Relaxed crystal structures

Na2AgI4 (P63/mmc), relaxed in r2SCAN:
{"group": "P6_3/mmc", "cell": {"a": 4.937, "c": 24.43}, "sites": [["Na", "4f", "1/3", "2/3", 0.5741], ["Ag", "2c", "1/3", "2/3", 0.25], ["I", "2a", 0, 0, 0], ["I", "2d", "1/3", "2/3", 0.75], ["I", "4f", "1/3", "2/3", 0.1338]]}

Na2AgI4 (C2/m), relaxed in r2SCAN:
{"group": "C2/m", "cell": {"a": 7.9, "b": 4.51, "c": 27.535, "beta": 102.22}, "sites": [["Na", "4i", 0.3839, 0, 0.0696], ["Na", "4i", 0.909, 0, 0.3347], ["Ag", "4i", 0.1488, 0, 0.202], ["I", "2a", 0, 0, 0], ["I", "4i", 0.768, 0, 0.1398], ["I", "4i", 0.5299, 0, 0.2639], ["I", "4i", 0.2918, 0, 0.3989], ["I", "2d", 0.5, 0, 0.5]]}

Na2AgI4 (C2/m), relaxed in r2SCAN:
{"group": "C2/m", "cell": {"a": 6.386, "b": 6.412, "c": 25.443, "beta": 100.27}, "sites": [["Ag", "4g", 0, 0.25, 0], ["Na", "4i", 0.4018, 0, 0.212], ["Na", "4i", 0.9817, 0, 0.3357], ["I", "4i", 0.3014, 0, 0.0724], ["I", "4i", 0.8958, 0, 0.2047], ["I", "4i", 0.478, 0, 0.3377], ["I", "4i", 0.8436, 0, 0.4551]]}

Na2AgI4 (Cm), relaxed in r2SCAN:
{"group": "Cm", "cell": {"a": 6.391, "b": 6.474, "c": 24.89, "beta": 99.37}, "sites": [["Ag", "4b", 0, 0.2707, 0], ["Na", "2a", 0.3821, 0, 0.2137], ["Na", "2a", 0.9611, 0, 0.3391], ["Na", "2a", 0.5468, 0, 0.4729], ["Na", "2a", 0.1225, 0, 0.6067], ["I", "2a", 0.2769, 0, 0.0735], ["I", "2a", 0.7204, 0, 0.9273], ["I", "2a", 0.8781, 0, 0.2082], ["I", "2a", 0.4637, 0, 0.3433], ["I", "2a", 0.0472, 0, 0.4747], ["I", "2a", 0.6152, 0, 0.6053], ["I", "2a", 0.9557, 0, 0.7236], ["I", "2a", 0.2588, 0, 0.815]]}

Na2AgI4 (C2/m), relaxed in r2SCAN:
{"group": "C2/m", "cell": {"a": 9.054, "b": 12.421, "c": 4.538, "beta": 91.44}, "sites": [["Ag", "2a", 0, 0, 0], ["Na", "4f", 0.25, 0.25, 0.5], ["I", "4g", 0, 0.2296, 0], ["I", "4i", 0.2413, 0, 0.4054]]}

Na2AgI4 (P-1), relaxed in r2SCAN:
{"group": "P-1", "cell": {"a": 7.382, "b": 4.574, "c": 7.603, "alpha": 90.48, "beta": 106.47, "gamma": 97.08}, "sites": [["Ag", "1a", 0, 0, 0], ["Na", "1g", 0, 0.5, 0.5], ["Na", "1f", 0.5, 0, 0.5], ["I", "2i", 0.7667, -0.0487, 0.235], ["I", "2i", 0.2626, 0.4453, 0.2366]]}

Na2AgI4 (P-1), relaxed in r2SCAN:
{"group": "P-1", "cell": {"a": 7.556, "b": 7.691, "c": 4.53, "alpha": 88.3, "beta": 81.17, "gamma": 90.42}, "sites": [["Na", "1a", 0, 0, 0], ["Na", "1h", 0.5, 0.5, 0.5], ["Ag", "1d", 0.5, 0, 0], ["I", "2i", 0.2814, 0.2952, 0.0529], ["I", "2i", 0.2501, 0.8238, 0.4406]]}

Na2AgI4 (Cm), relaxed in r2SCAN:
{"group": "Cm", "cell": {"a": 8.035, "b": 4.601, "c": 27.868, "beta": 97.29}, "sites": [["I", "2a", 0, 0, 0], ["Ag", "2a", 0.3603, 0, 0.0404], ["I", "2a", 0.3214, 0, 0.1369], ["Ag", "2a", 0.6664, 0, 0.1782], ["I", "2a", 0.74, 0, 0.2766], ["Na", "2a", 0.0981, 0, 0.335], ["I", "2a", 0.4625, 0, 0.4075], ["Na", "2a", 0.8224, 0, 0.4695], ["I", "2a", 0.1876, 0, 0.5414], ["Na", "2a", 0.5473, 0, 0.6034], ["I", "2a", 0.9124, 0, 0.6754], ["Na", "2a", 0.2674, 0, 0.7382], ["I", "2a", 0.6344, 0, 0.8031], ["I", "2a", 0.8134, 0, 0.8996]]}

Na2AgI4 (P1), relaxed in r2SCAN:
{"group": "P1", "cell": {"a": 4.574, "b": 4.487, "c": 27.372, "alpha": 96.99, "beta": 90.41, "gamma": 61.94}, "sites": [["I", "1a", 0, 0, 0], ["Ag", "1a", 0.5798, -0.164, 0.0561], ["I", "1a", 0.5139, 0.4447, 0.1264], ["Ag", "1a", -0.0269, 0.525, 0.1915], ["I", "1a", -0.0309, 0.0722, 0.2591], ["Na", "1a", 0.3018, 0.4612, 0.3274], ["I", "1a", 0.6144, 0.8573, 0.3958], ["Na", "1a", -0.0758, 0.2553, 0.4649], ["I", "1a", 0.2353, 0.6525, 0.5333], ["Na", "1a", 0.5458, 1.0499, 0.6023], ["I", "1a", -0.1434, 0.4475, 0.6707], ["Na", "1a", 0.1764, 0.8312, 0.7403], ["I", "1a", 0.492, 0.2232, 0.8034], ["I", "1a", 1.2515, 0.6019, 0.9028]]}

Na2AgI4 (P-1), relaxed in r2SCAN:
{"group": "P-1", "cell": {"a": 4.562, "b": 4.47, "c": 27.111, "alpha": 93.27, "beta": 92, "gamma": 61.46}, "sites": [["I", "1a", 0, 0, 0], ["I", "2i", 0.8023, 0.3626, 0.0973], ["Ag", "2i", 0.4244, 0.1419, 0.1527], ["I", "2i", 0.3501, 0.7373, 0.2242], ["Na", "2i", -0.0014, 0.4308, 0.2925], ["I", "2i", 0.6655, 0.1218, 0.3617], ["Na", "2i", 0.3328, 0.8108, 0.4309], ["I", "1g", 0, 0.5, 0.5]]}

Na2AgI4 (P-1), relaxed in r2SCAN+rVV10:
{"group": "P-1", "cell": {"a": 4.472, "b": 4.419, "c": 26.866, "alpha": 93.79, "beta": 93.13, "gamma": 61.08}, "sites": [["I", "1a", 0, 0, 0], ["I", "2i", 0.8137, 0.3824, 0.0971], ["Ag", "2i", 0.4745, 0.1069, 0.1524], ["I", "2i", 0.3083, 0.7439, 0.2221], ["Na", "2i", -0.0283, 0.4343, 0.2913], ["I", "2i", 0.6482, 0.1232, 0.3608], ["Na", "2i", 0.3241, 0.8116, 0.4304], ["I", "1g", 0, 0.5, 0.5]]}

Na2AgI4 (Cm), relaxed in r2SCAN+rVV10:
{"group": "Cm", "cell": {"a": 6.296, "b": 6.406, "c": 24.222, "beta": 98.61}, "sites": [["Ag", "4b", 0, 0.2692, 0], ["Na", "2a", 0.3667, 0, 0.2138], ["Na", "2a", 0.9389, 0, 0.3402], ["Na", "2a", 0.5185, 0, 0.4769], ["Na", "2a", 0.0868, 0, 0.6116], ["I", "2a", 0.2741, 0, 0.0759], ["I", "2a", 0.7226, 0, 0.9249], ["I", "2a", 0.862, 0, 0.2067], ["I", "2a", 0.4417, 0, 0.3451], ["I", "2a", 0.0185, 0, 0.478], ["I", "2a", 0.5796, 0, 0.6114], ["I", "2a", 0.9265, 0, 0.7306], ["I", "2a", 0.2448, 0, 0.821]]}
